Relaxed crystal structures

YSc2Si4 (Immm), relaxed in r2SCAN:
{"group": "Immm", "cell": {"a": 3.783, "b": 4.028, "c": 16.925}, "sites": [["Y", "2a", 0, 0, 0], ["Sc", "4j", 0.5, 0, 0.1835], ["Si", "4i", 0, 0, 0.4312], ["Si", "4j", 0.5, 0, 0.3453]]}

Sc4Ni3Si (Pmm2), relaxed in r2SCAN:
{"group": "Pmm2", "cell": {"a": 3.429, "b": 4.028, "c": 9.783}, "sites": [["Sc", "1a", 0, 0, 0], ["Sc", "1b", 0, 0.5, 0.3003], ["Sc", "1c", 0.5, 0, 0.5098], ["Sc", "1d", 0.5, 0.5, 0.7812], ["Ni", "1a", 0, 0, 0.7217], ["Ni", "1b", 0, 0.5, 0.5733], ["Ni", "1c", 0.5, 0, 0.2151], ["Si", "1d", 0.5, 0.5, 0.0785]]}

ScSi3 (Cmcm), relaxed in r2SCAN:
{"group": "Cmcm", "cell": {"a": 3.724, "b": 19.437, "c": 3.686}, "sites": [["Sc", "4c", 0, 0.0816, 0.25], ["Si", "4c", 0, 0.4623, 0.25], ["Si", "4c", 0, 0.6886, 0.25], ["Si", "4c", 0, 0.8107, 0.25]]}

ScSi3 (Cmcm), relaxed in PBEsol:
{"group": "Cmcm", "cell": {"a": 3.712, "b": 18.937, "c": 3.671}, "sites": [["Sc", "4c", 0, 0.0796, 0.25], ["Si", "4c", 0, 0.4599, 0.25], ["Si", "4c", 0, 0.6871, 0.25], ["Si", "4c", 0, 0.8126, 0.25]]}

Sc3SiTe2 (I4/mmm), relaxed in r2SCAN:
{"group": "I4/mmm", "cell": {"a": 4.04, "c": 17.723}, "sites": [["Sc", "2a", 0, 0, 0], ["Sc", "4e", 0, 0, 0.3545], ["Si", "2b", 0, 0, 0.5], ["Te", "4e", 0, 0, 0.172]]}

ScTe (Fm-3m), no spin, relaxed in r2SCAN:
{"group": "Fm-3m", "cell": {"a": 5.886}, "sites": [["Sc", "4a", 0, 0, 0], ["Te", "4b", 0.5, 0.5, 0.5]]}

YSc2Si4 (Cmcm), relaxed in r2SCAN:
{"group": "Cmcm", "cell": {"a": 3.836, "b": 10.219, "c": 13.121}, "sites": [["Sc", "8f", 0, 0.318, 0.1], ["Y", "4c", 0, 0.0231, 0.25], ["Si", "8f", 0, 0.6092, 0.1009], ["Si", "4c", 0, 0.7478, 0.25], ["Si", "4a", 0, 0, 0]]}
